Relaxed structures: amorphous Ge25S48Te27

A learned potential made each cell by melting and quenching, and DFT then relaxed it at 0 K.

A cell of the glass, with its volume free (Ge25S48Te27), relaxed in r2SCAN+rVV10:
100
Lattice="14.5869 0 0 0 14.5869 0 0 0 14.5869" pbc="T T T"
S 6.601 12.032 0.013
S 3.885 3.595 0.094
Ge 8.592 3.206 0.609
S 5.6 0.508 0.702
Te 11.96 13.619 0.722
S 3.065 12.138 0.9
S 7.23 4.92 1.11
Te 14.167 0.568 1.209
Ge 4.406 2.118 1.723
S 12.182 6.242 1.777
Ge 4.249 13.774 1.876
Ge 1.728 6.089 2.211
Ge 10.358 9.841 2.219
Ge 6.771 11.621 2.204
S 8.664 1.711 2.332
S 2.792 0.768 2.52
Te 4.147 6.889 2.593
Te 9.256 12.149 2.74
S 6.146 9.594 2.928
S 12.509 9.85 2.903
S 1.453 4.039 3.154
Ge 13.073 7.681 3.225
S 9.237 8.164 3.17
S 0.7 7.792 3.291
S 5.553 13 3.521
S 5.167 3.153 3.553
Ge 11.352 5.341 3.666
S 11.885 3.187 3.837
S 9.131 5.084 3.777
Ge 9.663 2.924 3.922
S 11.219 0.005 4.064
Ge 3.271 3.951 4.508
S 0.174 0.987 4.828
S 6.56 10.005 4.889
S 13.461 12.28 5.037
S 12.229 6.797 5.105
Ge 8.638 9.057 5.139
Te 3.981 6.318 5.255
Ge 12.982 14.406 5.438
S 8.965 2.205 5.922
S 10.358 10.283 5.939
Ge 10.096 0.293 5.984
S 0.456 9.501 5.966
Te 2.844 12.828 6.096
S 8.413 13.47 6.316
S 2.858 2.701 6.351
Ge 0.545 11.664 6.373
S 8.399 7.318 6.508
Ge 0.691 2.247 6.587
S 13.796 3.868 6.971
S 11.887 0.217 7.344
Ge 9.197 11.612 7.297
S 7.251 10.662 7.833
S 0.939 6.684 7.898
Ge 1.289 8.88 7.947
S 3.454 9.381 7.976
Te 5.487 14.241 8.097
Ge 7.906 8.542 8.299
S 0.438 1.167 8.553
S 0.145 11.957 8.604
Te 2.963 13.193 8.872
Ge 13.82 3.013 9.045
S 10.535 12.059 9.041
S 12.148 6.192 9.121
S 6.266 7.595 9.414
S 0.045 10.055 9.44
Ge 14.292 6.235 9.713
S 9.498 8.621 9.846
S 11.825 2.6 9.93
Te 8.646 1.139 10.002
Te 5.962 1.577 9.992
Te 3.808 10.679 10.012
S 8.99 4.804 10.091
S 0.452 4.253 10.446
Ge 11.141 4.702 10.506
Te 9.055 11.632 10.922
Ge 7.795 7.686 11.112
S 0.297 7.716 11.259
Te 13.427 14.113 11.481
Te 12.603 11.441 11.688
Te 1.467 13.124 11.904
S 4.367 12.775 12.067
Te 9.302 14.133 12.101
S 5.889 5.311 12.172
Ge 8.315 5.528 12.299
S 7.046 9.442 12.423
Te 12.818 8.317 12.5
Te 2.496 0.947 12.886
Te 11.818 5.326 12.965
Te 4.153 8.98 13.358
Te 0.111 2.099 13.541
S 7.328 2.359 13.554
Ge 4.522 11.544 13.883
Ge 5.977 4.109 13.993
Te 1.248 6.238 14.247
Te 10.259 9.491 14.232
Te 13.095 11.297 14.397
Te 11.075 3.128 14.502
Te 7.698 8.389 14.485
Te 1.579 8.942 14.454

A cell of the glass, with its volume free (Ge25S48Te27), relaxed in r2SCAN+rVV10:
100
Lattice="14.4432 0 0 0 14.4432 0 0 0 14.4432" pbc="T T T"
S 13.903 5.751 0.222
S 4.339 11.924 0.182
Te 3.339 6.114 0.3
Ge 0.917 1.371 0.489
Ge 6.863 0.274 0.602
S 7.269 5.533 0.559
S 10.081 10.601 0.602
S 13.443 11.513 0.974
S 10.974 3.543 1.11
S 2.682 0.31 1.341
S 8.034 2.029 1.291
Ge 8.562 11.923 1.499
Te 1.321 8.704 1.692
S 14.195 2.141 2.099
Ge 11.78 10.642 2.085
Ge 5.238 12.189 2.24
Ge 0.968 11.481 2.27
S 6.899 10.712 2.423
Te 9.4 7.646 2.638
S 5.867 14.294 2.564
Ge 6.657 5.175 2.706
Te 12.117 8.137 2.695
S 4.938 3.758 2.855
S 6.152 7.362 3
S 9.31 13.433 2.95
Te 1.21 4.435 3.058
S 12.581 14.111 3.524
Ge 11.147 12.394 3.69
S 3.821 11.482 3.845
S 8.415 4.528 3.922
Te 1.879 7.119 3.891
Te 13.082 4.893 3.97
S 14.397 11.126 4.463
S 1.609 0.014 4.729
Ge 14.146 13.269 4.88
Te 5.385 8.15 5.193
Te 4.915 3.986 5.279
Ge 3.337 13.151 5.29
Te 9.661 8.063 5.37
Te 12.775 2.649 5.484
Te 7.445 2.873 5.476
S 4.968 0.189 5.64
S 10.788 11.595 5.758
Te 7.442 7.057 6.665
Te 13.712 7.852 6.797
Te 1.515 9.476 6.96
S 13.518 13.893 6.955
Ge 11.403 13.207 7.142
S 10.036 0.574 7.255
S 3.441 12.175 7.338
Te 1.146 5.11 7.529
Ge 5.204 13.552 7.587
S 7.243 12.619 7.75
Te 13.202 3.831 7.937
Te 2.935 3.024 8
Te 3.547 7.964 8.051
S 10.431 9.039 8.312
Te 6.656 1.99 8.501
Ge 8.341 14.399 8.593
Ge 12.485 8.407 9.045
S 11.275 12.075 9.033
S 4.994 0.429 9.384
S 7.13 9.555 9.762
Te 8.683 5.82 9.949
Te 5.921 5.852 9.93
Ge 9.017 8.402 9.941
S 13.908 9.889 9.942
S 0.231 13.43 10.089
S 12.159 6.625 10.389
Ge 12.475 13.296 10.433
S 11.875 0.998 10.451
Te 3.352 9.076 10.672
Te 2.629 2.952 10.773
S 8.588 13.831 10.772
Ge 5.769 8.244 11.002
Te 1.852 5.58 11.234
Ge 10.038 0.825 11.686
S 9.879 9.215 11.834
S 2.956 14 11.99
Ge 13.481 10.471 12.058
S 9.196 2.853 12.193
Ge 11.452 7.707 12.228
Ge 0.865 13.315 12.238
S 12.035 12.171 12.319
S 12.944 3.518 12.35
S 1.065 11.131 12.757
Ge 0.398 4.455 13.092
S 6.321 8.417 13.153
S 5.493 0.916 13.427
S 13.031 8.758 13.394
S 10.442 6.211 13.517
S 14.066 0.116 13.596
S 10.642 0.267 13.768
S 1.991 3.071 13.866
Te 5.406 4.537 13.87
Ge 12.032 4.731 13.994
Ge 3.813 14.022 14.035
S 7.746 12.92 14.127
Te 4.095 8.716 14.172
Ge 9.714 2.215 14.294

A cell of the glass, with its volume free (Ge25S48Te27), relaxed in r2SCAN+rVV10:
100
Lattice="14.5457 0 0 0 14.5457 0 0 0 14.5457" pbc="T T T"
S 3.058 3.043 0.276
Te 14.468 11.036 0.425
S 6.908 1.82 0.61
Ge 2.394 5.157 0.598
S 0.192 5.549 0.68
S 11.941 13.418 1.269
S 2.381 8.972 1.533
S 1.527 12.449 1.561
Te 9.782 5.833 1.763
S 5.992 8.367 1.821
Te 12.663 2.441 2.019
Te 10.234 0.297 2.233
Te 8.49 12.597 2.17
S 13.212 10.219 2.344
Te 2.616 1.97 2.387
S 3.491 5.669 2.484
Te 7.296 4.845 2.55
Ge 3.961 7.843 2.618
Te 9.747 8.538 2.736
Ge 2.462 10.837 2.783
Ge 12.309 12.121 3.061
S 4.572 11.388 3.28
Te 6.412 0.428 3.459
Ge 7.349 8.151 3.611
S 12.516 6.033 3.761
Te 4.802 2.711 3.864
Ge 11.918 3.887 4.056
Te 9.978 11.565 4.222
S 13.516 13.417 4.518
S 7.132 6.122 4.569
S 9.811 3.535 4.71
S 1.293 10.425 4.651
S 3.838 8.066 4.834
Te 0.088 6.181 4.876
Ge 4.859 10.039 5.039
S 2.581 13.89 5.024
S 7.06 9.698 5.217
Ge 0.844 12.492 5.342
S 12.949 2.879 5.792
Te 6.595 13.796 5.897
S 12.359 10.175 5.978
S 10.103 0.377 6.24
Ge 10.816 2.5 6.411
Ge 4.162 13.102 6.495
Te 11.234 8.18 6.656
S 4.112 10.885 6.953
Ge 13.569 7.109 7.064
Te 4.291 2.012 7.435
S 4.498 5.698 7.63
S 0.478 8.663 7.796
Ge 13.648 10.403 7.81
S 6.566 2.725 7.908
S 10.194 12.016 7.902
Te 0.512 12.532 7.94
S 10.143 3.478 8.255
Ge 10.317 14.226 8.337
S 1.357 3.678 8.673
S 12.899 5.771 8.74
Te 3.848 14.25 8.84
Ge 5.935 4.587 8.983
S 12.271 0.51 9.104
Ge 3.057 5.039 9.188
S 8.558 0.357 9.537
S 7.514 6.049 9.618
Ge 0.199 5.233 9.815
Ge 10.635 11.025 9.828
S 12.724 10.175 9.888
S 1.858 6.731 9.992
S 9.114 9.411 10.097
Te 11.513 2.525 10.152
Te 3.111 10.56 10.483
S 4.489 4.146 10.638
S 6.832 12.288 10.832
Ge 8.686 13.461 11.222
Te 1.41 1.55 11.513
Ge 12.406 7.892 11.523
S 10.649 12.445 11.511
Ge 7.827 5.559 11.785
S 14.045 4.654 11.862
Te 1.271 11.987 11.935
S 8.515 3.424 11.984
S 5.586 1.396 12.128
Ge 9.406 9.04 12.288
Te 4.635 9.415 12.449
S 9.526 6.792 12.528
Te 2.979 14.09 12.521
S 14.473 8.28 12.584
Ge 6.445 11.231 12.756
Te 11.959 1.238 13.041
S 11.456 9.41 13.015
Ge 0.538 6.238 13.106
S 2.778 6.137 13.166
S 8.778 14.413 13.215
Ge 6.691 3.039 13.268
Ge 6.631 0.143 13.673
Te 6.069 5.481 13.716
Te 14.527 0.725 13.754
S 8.171 10.207 13.763
S 5.698 12.761 14.316
Te 11.23 3.594 14.483

A cell of the glass, with its volume free (Ge25S48Te27), relaxed in r2SCAN+rVV10:
100
Lattice="14.6112 0 0 0 14.6112 0 0 0 14.6112" pbc="T T T"
Ge 8.406 12.77 0.025
Te 10.571 8.409 0.364
Ge 7.521 4.2 0.706
S 2.802 0.636 0.75
S 7.747 10.846 0.975
Ge 12.782 7.315 1.141
S 6.802 6.243 1.24
S 14.312 8.942 1.478
Te 2.027 2.792 1.571
S 2.497 11.868 1.593
S 11.291 2.373 1.747
S 9.185 14.116 1.657
Te 13.984 14.561 2.188
Ge 1.871 13.912 2.288
S 5.582 13.788 2.384
S 7.77 2.877 2.472
S 9.757 5.736 2.776
Ge 8.989 10.746 2.867
Te 11.551 11.126 2.946
Ge 9.844 3.575 2.969
S 2.976 8.604 3.015
Ge 0.858 7.918 3.103
Te 4.271 3.203 3.17
Te 0.696 5.4 3.191
Te 12.431 5.783 3.191
Ge 7.64 13.805 3.246
S 8.592 8.579 3.351
Ge 2.609 10.732 3.513
Ge 4.6 13.351 4.341
S 2.573 14.31 4.384
S 8.024 11.956 4.463
S 0.622 11.12 4.562
Te 11.032 13.236 4.742
S 4.381 11.173 4.767
S 7.56 0.758 4.869
Te 13.467 14.489 4.903
Te 10.692 2.882 5.333
Te 14.448 8.951 5.265
Te 3.493 4.635 5.357
S 6.963 4.432 5.572
Ge 8.544 8.301 5.584
S 6.366 7.941 5.82
S 9.998 6.683 6.228
Ge 9.067 4.626 6.327
Te 6.223 13.943 6.283
S 9.454 9.969 6.731
Te 14.25 3.665 6.837
Te 2.319 2.871 7.083
Ge 6.497 4.14 7.734
Te 1.855 7.218 7.759
Te 1.049 11.815 7.85
S 5.366 2.215 7.999
Ge 5.894 7.701 7.999
Te 12.999 11.242 7.961
Te 3.85 9.268 8.279
S 6.254 11.13 8.314
Te 12.387 13.917 8.276
S 8.602 4.099 8.481
S 5.157 5.665 8.63
Te 13.28 7.555 8.622
Ge 8.111 10.081 8.568
Te 10.773 6.589 9.322
S 7.63 8.017 9.338
Ge 14.136 2.981 9.358
S 1.009 1.352 9.785
S 12.048 2.297 9.873
S 9.921 10.586 9.9
Te 2.188 5.524 9.986
Ge 14.266 14.175 10.098
Ge 5.251 1.856 10.218
S 1.057 12.437 10.211
S 8.434 13.875 10.465
Te 4.414 14.035 10.524
S 0.035 4.74 10.677
S 14.132 8.213 10.777
S 7.199 2.459 11.124
Ge 8.999 11.912 11.392
S 3.908 3.165 11.461
S 11.421 5.755 11.465
Ge 6.609 13.41 11.696
Te 4.246 9.059 11.887
S 6.947 11.21 11.949
Ge 12.182 1.499 12.008
S 6.478 5.871 12.205
S 13.406 14.259 12.166
Ge 12.691 7.368 12.324
Ge 5.871 3.77 12.369
S 10.163 1.15 12.886
S 11.754 9.253 13.03
S 10.152 12.241 13.289
S 12.819 3.124 13.38
Te 2.07 8.49 13.418
S 5.713 8.857 13.829
S 6.836 14.149 13.798
S 9.285 4.487 13.933
S 13.672 6.232 13.978
Ge 5.484 6.67 14.082
Te 2.949 5.96 14.165
Ge 10.758 2.83 14.254
S 5.771 3.074 14.459

A cell of the glass, with its volume free (Ge25S48Te27), relaxed in r2SCAN+rVV10:
100
Lattice="14.6963 0 0 0 14.6963 0 0 0 14.6963" pbc="T T T"
Ge 4.142 7.307 0.249
S 6.146 8.363 0.207
Te 13.267 8.578 0.341
Te 0.714 0.561 0.393
S 7.819 13.547 0.776
S 11.167 0.299 0.888
Te 9.813 6.087 0.927
Ge 11.359 10.175 1.081
S 3.878 11.934 1.051
Ge 8.965 0.716 1.332
Te 3.983 3.395 1.307
Ge 3.995 14.062 1.686
Ge 1.85 8.907 2.121
Te 9.521 8.749 2.288
S 2.057 0.245 2.41
Te 3.966 5.92 2.497
S 0.662 10.775 2.487
Te 7.74 5.325 2.578
S 11.899 11.56 2.783
Te 11.918 5.157 2.91
Ge 7.159 13.158 2.886
Te 0.779 6.719 2.998
Ge 4.374 11.096 3.062
S 6.587 11.015 3.238
Te 12.822 7.778 3.313
S 3.764 8.963 3.325
S 5.398 14.486 3.355
Te 13.044 1.866 3.489
Te 8.538 1.809 3.585
Te 10.086 10.866 4.255
Te 9.134 13.771 4.437
Te 3.503 2.409 4.519
Ge 1.284 11.294 4.572
Te 14.027 4.164 4.837
S 3.356 12.104 4.789
Te 8.608 6.014 5.121
Te 7.326 8.473 5.349
S 0.071 12.985 5.416
Te 5.568 3.711 5.712
Te 12.159 0.662 5.75
S 0.533 9.723 6.02
Te 1.788 1.491 6.523
Te 10.745 2.915 6.458
Te 7.187 1.675 6.758
S 2.321 5.441 6.847
S 12.838 3.996 6.938
Ge 14.141 11.442 6.932
S 11.91 11.52 7.151
S 3.678 8.685 7.355
Ge 5.922 8.42 7.571
Ge 2.266 3.52 7.999
Ge 3.429 6.687 8.337
S 10.031 6.032 8.646
S 6.746 10.219 8.647
Te 5.919 6.157 8.761
S 9.159 7.857 9.026
S 4.227 3.445 9.11
S 14.634 11.694 9.105
Te 7.867 2.666 9.233
Ge 12.454 12.19 9.219
S 13.617 6.879 9.269
S 12.166 14.408 9.283
S 3.492 14.661 9.3
S 0.522 3.511 9.358
S 3.233 11.181 9.59
Ge 11.754 6.003 10.107
Ge 0.463 5.559 10.215
S 2.312 6.783 10.311
Ge 5.262 10.534 10.279
S 11.765 3.788 10.409
Ge 4.17 1.712 10.51
S 11.09 11.107 10.588
Ge 3.76 13.002 10.759
Te 6.605 1.327 11.273
Ge 9.065 7.687 11.278
S 5.858 12.408 11.341
Ge 12.506 0.059 11.461
S 4.716 8.775 11.555
S 14.163 1.511 11.886
S 11.129 7.15 11.919
S 10.5 0.829 12
Ge 13.157 3.504 12.131
S 7.522 6.297 12.105
S 2.771 2.29 12.16
S 8.276 9.564 12.187
S 14.607 5.178 12.379
Ge 12.211 11.227 12.531
S 13.492 13.076 12.508
S 2.354 13.189 12.48
Ge 6.542 8.239 12.717
S 13.725 9.683 12.776
S 4.108 5.857 13.227
Ge 2.711 0.473 13.438
Ge 10.775 1.794 13.983
S 12.135 3.558 14.107
Te 5.745 4.327 14.124
S 10.607 11.383 14.053
S 8.68 2.351 14.481
S 4.654 0.504 14.563
S 2.449 8.763 14.651

A cell of the glass, with its volume free (Ge25S48Te27), relaxed in r2SCAN+rVV10:
100
Lattice="14.5237 0 0 0 14.5237 0 0 0 14.5237" pbc="T T T"
Ge 9.857 10.081 0.072
Ge 13.897 13.009 0.135
Ge 8.217 12.967 0.378
S 10.363 1.486 0.74
S 8.563 4.883 0.821
S 4.608 9.062 0.942
S 8.571 8.617 1.149
Te 12.469 6.071 1.19
Ge 5.303 11.09 1.306
S 14.468 11.215 1.308
S 9.969 11.954 1.32
S 3.887 12.877 1.312
Te 2.494 2.436 1.682
Te 0.42 7.186 1.709
S 12.972 14.164 1.846
Ge 4.316 4.242 1.939
S 7.27 14.369 1.857
Te 12.938 3.367 2.139
Ge 9.13 0.91 2.484
Te 2.599 9.477 2.634
S 5.909 2.953 2.79
Ge 7.741 4.183 2.781
Te 9.975 8.931 3.109
Ge 13.856 12.489 3.051
S 3.728 5.867 3.382
S 6.143 11.127 3.389
Te 0.72 3.492 3.509
Te 10.93 6.42 3.564
S 9.078 2.713 3.805
S 10.254 14.032 3.85
S 7.557 6.035 4.008
S 1.082 13.262 4.179
Ge 4.521 9.877 4.35
S 12.307 11.444 4.303
S 0.84 9.623 4.528
Ge 5.457 6.175 4.765
Te 13.892 6.735 5.337
S 8.799 14.179 5.341
S 3.873 2.118 5.444
Ge 1.258 11.49 5.549
S 5.392 8.235 5.647
Te 12.734 0.59 5.774
Te 11.42 3.779 6.193
Ge 12.59 12.565 6.233
S 7.952 10.569 6.327
Te 3.746 11.45 6.342
S 7.415 2.338 6.724
Te 1.763 6.513 6.662
Te 9.468 8.687 6.665
S 5.233 5.275 6.817
Ge 8.985 12.502 6.831
Ge 5.317 3.042 6.896
Ge 2.641 1.894 7.304
S 14.361 11.712 7.312
S 0.724 3.026 7.394
Te 12.102 6.186 7.401
Ge 14.413 0.949 7.729
S 10.986 12.044 7.729
S 1.865 14.374 7.675
S 1.336 8.339 8.185
S 7.448 13.386 8.281
Ge 7.936 1.055 8.496
Ge 3.41 9.415 8.51
Ge 10.843 2.978 8.563
S 10.135 0.887 8.738
S 4.212 2.52 8.776
S 9.332 4.521 9.224
Te 8.883 8.733 9.403
S 2.131 11.08 9.63
S 12.692 3.125 9.845
Te 13.33 0.828 10.099
Te 4.425 6.187 10.182
S 6.997 1.826 10.389
Te 1.697 5.761 10.435
Te 11.08 7.6 10.505
Te 13.001 9.568 10.525
Ge 8.447 3.453 10.952
Te 5.671 10.11 11.068
Te 2.014 3.115 11.349
Ge 3.413 11.377 11.377
S 7.481 5.19 11.988
S 3.929 13.478 12.035
S 10.119 2.659 12.192
Te 4.843 7.85 12.339
S 9.63 10.641 12.442
Te 13.522 5.539 12.603
Ge 11.903 10.61 12.599
S 12.717 12.725 12.785
S 8.72 13.876 12.902
Te 1.266 6.978 13.216
S 2.23 10.796 13.212
Te 0.005 3.104 13.306
Ge 8.89 1.438 13.577
S 6.757 2.093 13.8
Ge 2.834 12.829 13.88
Ge 6.924 4.293 13.959
S 1.124 14.287 14.056
S 6.777 11.448 14.192
S 4.912 5.126 14.461
S 11.977 9.36 14.459
